Relaxed structures: Pm-3m RbMnF3(111) on 6H SiC(0001)B

2 cells of RbMnF3(111) on 8 of SiC(0001)B, with [1-10] along [11-20]; the film is strained by +3.5% and +3.5% in the plane and −1.9% along its normal. The learned potential PET-MAD placed the film on the substrate, for up to three pairs of terminations. DFT then relaxed up to 6 Å on each side of the interface, with the rest of the substrate held and the rest of the film rigid, and the same atoms of each slab alone.

The strained slab of Pm-3m RbMnF3(111) alone (48 F, 16 Mn and 16 Rb atoms), relaxed in r2SCAN+rVV10:
80
Lattice="6.1485 0 0 0 10.6495 0 0 0 32" pbc="T T F"
F 1.432 2.47 6.678
F 4.515 7.798 6.684
Mn 0.176 1.743 7.827
Mn 3.254 7.07 7.827
F 4.783 0.854 8.709
Rb 3.121 3.449 8.688
F 1.713 6.179 8.707
Rb 0.058 8.766 8.699
F 1.558 0.744 8.97
F 0.002 3.44 8.971
F 4.633 6.068 8.972
F 3.072 8.764 8.972
Mn 0.109 5.254 9.981
Mn 3.183 10.58 9.981
F 3.225 1.721 11.133
F 1.683 4.396 11.13
F 0.154 7.046 11.132
F 4.755 9.72 11.134
Rb 0.084 1.688 11.25
F 4.747 4.384 11.239
Rb 3.155 7.016 11.249
F 1.672 9.706 11.236
Mn 3.197 3.487 12.342
Mn 0.121 8.811 12.343
F 1.654 2.596 13.539
F 4.728 2.596 13.539
Rb 0.116 5.259 13.539
F 3.191 5.259 13.539
F 1.654 7.921 13.539
F 4.728 7.921 13.539
F 0.116 10.583 13.539
Rb 3.191 10.583 13.539
Mn 0.116 1.709 14.729
Mn 3.191 7.034 14.729
F 1.654 0.821 15.919
F 4.728 0.821 15.919
F 0.116 3.484 15.919
Rb 3.191 3.484 15.919
F 1.654 6.146 15.919
F 4.728 6.146 15.919
Rb 0.116 8.809 15.919
F 3.191 8.809 15.919
Mn 0.116 5.259 17.108
Mn 3.191 10.583 17.108
Rb 0.116 1.709 18.298
F 3.191 1.709 18.298
F 1.654 4.371 18.298
F 4.728 4.371 18.298
F 0.116 7.034 18.298
Rb 3.191 7.034 18.298
F 1.654 9.696 18.298
F 4.728 9.696 18.298
Mn 3.191 3.484 19.488
Mn 0.116 8.809 19.488
Rb 0.116 5.285 20.53
Rb 3.19 10.609 20.529
F 1.669 2.62 20.569
F 4.713 2.62 20.568
F 3.187 5.279 20.628
F 1.64 7.943 20.569
F 4.744 7.946 20.568
F 0.116 10.604 20.628
Mn 0.115 1.701 21.68
Mn 3.189 7.026 21.68
F 0.112 3.383 22.791
F 4.778 6.247 22.846
F 3.185 8.707 22.789
F 1.712 0.922 22.851
F 4.67 0.922 22.852
F 1.589 6.247 22.854
Rb 3.192 3.537 22.992
Rb 0.114 8.86 22.991
Mn 0.117 5.096 23.865
Mn 3.187 10.42 23.864
F 1.552 4.624 25.021
F 4.827 4.635 25.018
F 1.75 9.949 25.018
F 4.623 9.953 25.021
Rb 0.113 1.556 25.161
Rb 3.182 6.885 25.16

The strained slab of Pm-3m RbMnF3(111) alone (48 F, 16 Mn and 16 Rb atoms), relaxed in r2SCAN+rVV10:
80
Lattice="6.1485 0 0 0 10.6495 0 0 0 32" pbc="T T F"
Rb 2.831 3.395 6.643
Rb 5.858 9.085 6.626
F 4.265 5.714 6.716
F 1.26 0.767 6.801
F 4.204 0.799 6.819
F 1.009 6.509 6.877
Mn 5.809 5.476 7.897
Mn 2.724 0.109 7.952
F 1.173 4.346 8.883
Rb 2.748 7.004 8.911
Rb 5.802 1.75 8.95
F 1.22 9.647 8.999
F 4.194 9.64 8.974
F 2.719 1.791 9.137
F 4.348 4.294 9.061
F 5.637 7.091 9.174
Mn 2.715 3.572 10.224
Mn 5.77 8.878 10.228
F 5.772 0.031 11.333
F 2.691 5.357 11.334
F 1.152 2.703 11.379
F 4.22 2.673 11.43
Rb 5.766 5.309 11.402
F 1.153 8 11.398
F 4.224 8.051 11.435
Rb 2.7 10.628 11.412
Mn 5.77 1.791 12.547
Mn 2.695 7.116 12.547
F 1.158 0.904 13.737
F 4.233 0.904 13.737
Rb 2.695 3.566 13.737
F 5.77 3.566 13.737
F 1.158 6.228 13.737
F 4.233 6.228 13.737
F 2.695 8.891 13.737
Rb 5.77 8.891 13.737
Mn 2.695 0.016 14.927
Mn 5.77 5.341 14.927
F 2.695 1.791 16.116
Rb 5.77 1.791 16.116
F 1.158 4.454 16.116
F 4.233 4.454 16.116
Rb 2.695 7.116 16.116
F 5.77 7.116 16.116
F 1.158 9.778 16.116
F 4.233 9.778 16.116
Mn 2.695 3.566 17.306
Mn 5.77 8.891 17.306
Rb 2.695 0.016 18.496
F 5.77 0.016 18.496
F 1.158 2.679 18.496
F 4.233 2.679 18.496
F 2.695 5.341 18.496
Rb 5.77 5.341 18.496
F 1.158 8.003 18.496
F 4.233 8.003 18.496
Mn 5.77 1.791 19.686
Mn 2.695 7.116 19.686
Rb 2.695 3.545 20.699
F 5.77 3.516 20.733
F 2.696 8.842 20.735
Rb 5.768 8.87 20.699
F 1.19 0.94 20.816
F 4.2 0.94 20.817
F 1.126 6.266 20.816
F 4.265 6.264 20.816
Mn 5.768 5.312 21.869
Mn 2.694 10.637 21.869
F 1.094 4.481 22.915
F 4.294 4.474 22.912
F 1.221 9.799 22.912
F 4.166 9.806 22.914
F 2.689 2.05 23.236
F 5.763 7.374 23.235
Rb 5.765 1.776 23.285
Rb 2.691 7.1 23.285
Mn 2.694 3.785 23.941
Mn 5.768 9.11 23.94
F 2.701 5.061 25.211
F 5.781 10.386 25.209
